Relaxed structures: I-42d SiO2(110) on P63mc CdBr2(0001) [4H polytype]

5 cells of SiO2(110) on 9 of CdBr2(0001), with [1-10] along [1-100]; the film is strained by +0.0% and −1.6% in the plane and +0.3% along its normal. The learned potential PET-MAD placed the film on the substrate, for up to three pairs of terminations. DFT then relaxed up to 6 Å on each side of the interface, with the rest of the substrate held and the rest of the film rigid, and the same atoms of each slab alone.

The interface (72 Br, 36 Cd, 110 O and 55 Si atoms), relaxed in r2SCAN+rVV10:
273
Lattice="0 6.9108 0 -17.9548 -3.4554 0 0 0 56" pbc="T T F"
Br -13.965 -1.156 6.734
Br -9.975 -1.156 6.734
Br -15.96 2.3 6.734
Br -11.97 2.3 6.734
Br -7.98 2.3 6.734
Br -3.99 2.3 6.734
Br 0 2.299 6.734
Br -5.985 5.755 6.734
Br -1.995 5.755 6.734
Cd -15.959 -2.308 8.295
Cd -13.964 1.148 8.295
Cd -9.974 1.148 8.295
Cd -5.984 1.148 8.295
Cd -1.994 1.148 8.295
Cd -11.969 4.603 8.295
Cd -7.979 4.603 8.295
Cd -3.989 4.603 8.295
Cd 0.001 4.603 8.295
Br -15.96 -0.004 9.856
Br -11.97 -0.004 9.856
Br -7.98 -0.004 9.856
Br -3.99 -0.004 9.856
Br -13.965 3.451 9.856
Br -9.975 3.451 9.856
Br -5.985 3.451 9.856
Br -1.995 3.451 9.856
Br 0 6.907 9.856
Br -15.96 -2.304 12.998
Br -11.97 -2.304 12.998
Br -13.965 1.152 12.998
Br -9.975 1.152 12.998
Br -5.985 1.152 12.998
Br -1.995 1.152 12.998
Br -7.98 4.607 12.998
Br -3.99 4.607 12.998
Br 0 4.607 12.998
Cd -13.965 -1.152 14.569
Cd -9.975 -1.152 14.569
Cd -5.985 -1.152 14.569
Cd -15.96 2.304 14.569
Cd -11.97 2.304 14.569
Cd -7.98 2.304 14.569
Cd -3.99 2.304 14.569
Cd 0 2.304 14.569
Cd -1.995 5.759 14.569
Br -15.96 0 16.14
Br -11.97 0 16.14
Br -7.98 0 16.14
Br -3.99 0 16.14
Br 0 0 16.14
Br -13.965 3.455 16.14
Br -9.975 3.455 16.14
Br -5.985 3.455 16.14
Br -1.995 3.455 16.14
Br -13.965 -1.152 19.305
Br -9.975 -1.152 19.305
Br -5.985 -1.152 19.305
Br -15.96 2.304 19.305
Br -11.97 2.304 19.305
Br -7.98 2.304 19.305
Br -3.99 2.304 19.305
Br 0 2.304 19.305
Br -1.995 5.759 19.305
Cd -15.96 -2.304 20.875
Cd -11.97 -2.304 20.875
Cd -13.965 1.152 20.875
Cd -9.975 1.152 20.875
Cd -5.985 1.152 20.875
Cd -1.995 1.152 20.875
Cd -7.98 4.607 20.875
Cd -3.99 4.607 20.875
Cd 0 4.607 20.875
Br -15.96 0 22.446
Br -11.97 0 22.446
Br -7.98 0 22.446
Br -3.99 0 22.446
Br 0 0 22.446
Br -13.965 3.455 22.446
Br -9.975 3.455 22.446
Br -5.985 3.455 22.446
Br -1.995 3.455 22.446
Br -15.828 -2.437 25.146
Br -0.068 4.414 25.523
Br -6.104 1.551 25.615
Br -7.968 4.897 25.667
Br -10.15 1.229 25.79
Br -13.897 0.453 25.901
Br -2.42 0.975 25.966
Br -3.73 4.346 26.073
Br -11.753 4.501 26.225
Cd -17.931 -1.481 26.391
Cd -5.686 -0.914 26.413
Cd -15.855 2.159 26.388
Cd -8.173 2.498 26.962
Cd -9.934 -0.841 27.491
Cd -13.591 -1.229 27.988
Cd -3.321 2.248 28.215
Br -17.645 -3.26 28.307
Cd -2.221 6.144 28.316
Cd -11.733 2.943 28.459
Br -14.479 3.02 28.465
Br -4.801 -0.193 28.776
Br -8.08 0.478 28.965
Br -1.326 3.847 29.051
Br -9.212 3.885 29.064
Br -15.807 -0.235 29.293
Br -11.682 0.522 29.282
Br -5.386 3.371 29.532
O -12.481 -2.266 29.676
O -2.254 0.956 29.774
Si -12.677 -2.168 31.252
Si -2.064 1.328 31.302
O -6.844 -1.204 31.353
Si -15.082 -0.09 31.429
Si -7.776 0.001 31.432
Si -4.362 3.546 31.545
O -13.974 -1.223 31.627
O -14.591 1.414 31.634
O -7.354 1.553 31.716
O -0.567 1.844 31.712
O -3.202 2.454 31.674
O -3.817 5.043 31.675
O -11.345 -1.587 31.919
O -12.911 3.317 31.982
O -9.25 -0.112 32.102
O -16.394 -0.26 32.314
O -2.253 0.091 32.334
O -5.531 3.299 32.595
Si -13.714 2.182 32.764
Si -17.474 -1.321 32.894
Si -10.161 -1.182 32.902
Si -2.981 5.704 32.898
Si -6.563 2.132 32.998
O -16.596 -2.571 33.425
O -12.761 1.04 33.384
O -9.298 4.466 33.411
O -1.976 4.54 33.382
O -5.729 0.878 33.553
O -14.603 2.793 33.966
O -7.52 2.712 34.146
O -10.821 -0.541 34.231
O -0.249 2.761 34.187
O -3.864 6.105 34.19
Si -15.538 -2.955 34.594
Si -8.368 3.993 34.64
Si -4.724 0.452 34.718
Si -11.894 0.575 34.656
Si -1.158 4.004 34.654
O -14.634 -1.712 35.122
O -3.815 1.722 35.129
O -7.43 5.225 35.124
O -0.264 5.243 35.15
O -11.089 1.866 35.165
O -12.821 0.015 35.857
O -16.34 3.428 35.892
O -9.222 3.497 35.92
O -2.078 3.504 35.882
O -5.575 0.015 36.01
Si -13.718 -1.217 36.387
Si -6.536 -1.217 36.387
Si -17.309 2.239 36.387
Si -10.127 2.238 36.387
Si -2.945 2.239 36.387
O -12.82 -2.466 36.869
O -16.411 0.989 36.869
O -9.229 0.989 36.869
O -2.047 0.989 36.869
O -5.638 4.445 36.869
O -14.613 -0.736 37.639
O -7.431 -0.736 37.639
O -11.022 2.719 37.639
O -3.84 2.719 37.639
O -0.249 6.175 37.639
Si -15.514 0.511 38.12
Si -8.332 0.511 38.12
Si -1.15 0.511 38.12
Si -11.923 3.967 38.12
Si -4.741 3.967 38.12
O -11.028 -1.695 38.604
O -14.619 1.761 38.604
O -7.437 1.761 38.604
O -0.255 1.761 38.604
O -3.846 5.216 38.604
O -16.41 0.03 39.369
O -9.229 0.03 39.369
O -2.046 0.03 39.369
O -12.819 3.485 39.369
O -5.638 3.485 39.369
Si -17.309 -1.217 39.853
Si -10.127 -1.217 39.853
Si -13.718 2.239 39.853
Si -6.536 2.239 39.853
Si -2.945 5.694 39.853
O -16.411 -2.466 40.335
O -12.82 0.989 40.335
O -5.638 0.989 40.335
O -9.229 4.445 40.335
O -2.047 4.445 40.335
O -11.022 -0.736 41.105
O -3.84 -0.736 41.105
O -14.613 2.719 41.105
O -7.431 2.719 41.105
O -0.249 2.719 41.105
Si -15.514 -2.944 41.586
Si -11.923 0.511 41.586
Si -4.741 0.511 41.586
Si -8.332 3.967 41.586
Si -1.15 3.967 41.586
O -14.619 -1.695 42.07
O -11.028 1.761 42.07
O -3.846 1.761 42.07
O -7.437 5.216 42.07
O -0.255 5.216 42.07
O -12.819 0.03 42.835
O -5.638 0.03 42.835
O -16.41 3.485 42.835
O -9.229 3.485 42.835
O -2.047 3.485 42.835
Si -13.718 -1.217 43.319
Si -6.536 -1.217 43.319
Si -17.309 2.239 43.319
Si -10.127 2.238 43.319
Si -2.945 2.239 43.319
O -12.82 -2.466 43.801
O -16.411 0.989 43.801
O -9.229 0.989 43.801
O -2.047 0.989 43.801
O -5.638 4.445 43.801
O -14.615 -0.742 44.576
O -7.434 -0.742 44.576
O -11.025 2.713 44.576
O -3.842 2.713 44.576
O -0.252 6.169 44.576
Si -15.522 0.503 45.054
Si -8.34 0.503 45.054
Si -1.158 0.503 45.054
Si -11.931 3.959 45.054
Si -4.749 3.959 45.054
O -11.041 -1.711 45.567
O -14.632 1.745 45.567
O -7.45 1.745 45.567
O -0.268 1.745 45.567
O -3.859 5.2 45.567
O -16.432 0.024 46.295
O -9.25 0.024 46.295
O -2.068 0.024 46.295
O -12.841 3.479 46.295
O -5.659 3.479 46.295
Si -17.33 -1.213 46.81
Si -10.148 -1.214 46.81
Si -13.739 2.242 46.81
Si -6.557 2.242 46.81
Si -2.966 5.697 46.81
O -16.428 -2.462 47.304
O -12.837 0.993 47.304
O -5.655 0.993 47.304
O -9.246 4.449 47.304
O -2.064 4.449 47.304
O -11.029 -0.656 48.045
O -3.847 -0.656 48.045
O -14.62 2.799 48.045
O -7.438 2.799 48.045
O -0.256 2.799 48.045
Si -15.204 -2.645 48.339
Si -11.613 0.81 48.339
Si -4.431 0.81 48.339
Si -8.022 4.266 48.339
Si -0.84 4.266 48.339
O -14.668 -1.574 49.257
O -11.077 1.882 49.257
O -3.896 1.882 49.257
O -7.486 5.337 49.257
O -0.304 5.337 49.257

The strained slab of I-42d SiO2(110) alone (110 O and 55 Si atoms), relaxed in r2SCAN+rVV10:
165
Lattice="0 6.9108 0 -17.9548 -3.4554 0 0 0 33.6" pbc="T T F"
O -12.784 3.949 7.139
O -1.995 0.425 7.167
Si -12.632 -2.318 8.501
Si -1.83 1.138 8.493
O -7.03 -1.258 8.569
O -2.908 2.481 8.712
O -13.789 -1.055 8.805
O -11.235 -1.588 8.989
Si -7.838 -0.048 8.985
O -7.39 1.505 8.964
O -14.526 1.615 9.026
O -0.395 1.817 8.96
Si -3.96 3.558 9.009
O -3.722 5.115 9.012
Si -14.797 0.059 9.102
O -5.416 3.183 9.45
O -16.266 -0.226 9.572
O -9.264 -0.054 9.705
O -2.186 0.265 9.888
O -12.923 3.648 9.858
Si -6.496 2.176 10.126
Si -17.372 -1.303 10.15
Si -10.269 -1.252 10.193
Si -13.701 2.341 10.261
Si -2.911 5.823 10.262
O -16.507 -2.531 10.74
O -9.364 4.431 10.73
O -2.021 4.547 10.734
O -5.696 0.95 10.796
O -12.838 1.06 10.764
O -7.34 2.903 11.272
O -0.166 2.822 11.419
O -11.047 -0.702 11.506
O -14.708 2.677 11.485
O -3.913 6.113 11.506
Si -8.348 4.006 11.897
Si -15.558 -2.953 11.975
Si -11.937 0.536 11.992
Si -4.751 0.485 12.009
Si -1.123 3.994 11.953
O -14.627 -1.705 12.437
O -3.845 1.749 12.444
O -7.456 5.252 12.439
O -11.053 1.79 12.468
O -0.258 5.251 12.453
O -12.844 0.046 13.233
O -9.149 3.412 13.173
O -2.031 3.459 13.177
O -5.624 0.038 13.283
O -16.415 3.502 13.262
Si -13.722 -1.219 13.7
Si -6.54 -1.219 13.7
Si -17.313 2.237 13.7
Si -10.131 2.237 13.7
Si -2.949 2.237 13.7
O -12.824 -2.468 14.182
O -16.415 0.988 14.182
O -9.233 0.988 14.182
O -2.051 0.988 14.182
O -5.642 4.443 14.182
O -14.617 -0.738 14.952
O -7.435 -0.738 14.952
O -11.026 2.718 14.952
O -3.844 2.718 14.952
O -0.253 6.173 14.952
Si -15.518 0.509 15.433
Si -8.336 0.509 15.433
Si -1.154 0.509 15.433
Si -11.927 3.965 15.433
Si -4.745 3.965 15.433
O -11.032 -1.697 15.918
O -14.622 1.759 15.918
O -7.441 1.759 15.918
O -0.259 1.759 15.918
O -3.85 5.214 15.918
O -16.414 0.028 16.683
O -9.232 0.028 16.683
O -2.05 0.028 16.683
O -12.823 3.484 16.683
O -5.641 3.484 16.683
Si -17.313 -1.219 17.166
Si -10.131 -1.219 17.166
Si -13.722 2.237 17.166
Si -6.54 2.237 17.166
Si -2.949 5.692 17.166
O -16.415 -2.468 17.648
O -12.824 0.988 17.648
O -5.642 0.988 17.648
O -9.233 4.443 17.648
O -2.051 4.443 17.648
O -11.026 -0.738 18.418
O -3.844 -0.738 18.418
O -14.617 2.718 18.418
O -7.435 2.718 18.418
O -0.253 2.717 18.418
Si -15.518 -2.946 18.899
Si -11.927 0.509 18.899
Si -4.745 0.509 18.899
Si -8.336 3.965 18.899
Si -1.154 3.965 18.899
O -14.622 -1.697 19.384
O -11.032 1.759 19.384
O -3.85 1.759 19.384
O -7.441 5.214 19.384
O -0.259 5.214 19.384
O -12.823 0.028 20.149
O -5.641 0.028 20.149
O -16.414 3.484 20.149
O -9.232 3.484 20.149
O -2.05 3.484 20.149
Si -13.722 -1.219 20.632
Si -6.54 -1.219 20.632
Si -17.313 2.237 20.632
Si -10.131 2.237 20.632
Si -2.949 2.237 20.632
O -12.824 -2.468 21.114
O -16.415 0.988 21.114
O -9.233 0.988 21.114
O -2.051 0.988 21.114
O -5.642 4.443 21.114
O -14.619 -0.744 21.889
O -7.437 -0.744 21.889
O -11.028 2.712 21.889
O -3.846 2.712 21.889
O -0.256 6.167 21.889
Si -15.526 0.502 22.367
Si -8.344 0.502 22.367
Si -1.162 0.502 22.367
Si -11.935 3.957 22.367
Si -4.753 3.957 22.367
O -11.045 -1.712 22.88
O -14.636 1.743 22.88
O -7.454 1.743 22.88
O -0.272 1.743 22.88
O -3.863 5.198 22.88
O -16.436 0.022 23.608
O -9.254 0.022 23.608
O -2.072 0.022 23.608
O -12.845 3.477 23.608
O -5.663 3.477 23.608
Si -17.334 -1.215 24.123
Si -10.152 -1.215 24.123
Si -13.743 2.24 24.123
Si -6.561 2.24 24.123
Si -2.97 5.696 24.123
O -16.432 -2.464 24.617
O -12.841 0.991 24.617
O -5.659 0.991 24.617
O -9.25 4.447 24.617
O -2.068 4.447 24.617
O -11.033 -0.658 25.359
O -3.851 -0.658 25.359
O -14.624 2.798 25.359
O -7.442 2.798 25.359
O -0.26 2.798 25.359
Si -15.208 -2.647 25.652
Si -11.617 0.808 25.652
Si -4.435 0.808 25.652
Si -8.026 4.264 25.652
Si -0.844 4.264 25.652
O -14.672 -1.576 26.57
O -11.081 1.88 26.57
O -3.899 1.88 26.57
O -7.49 5.335 26.57
O -0.308 5.335 26.57
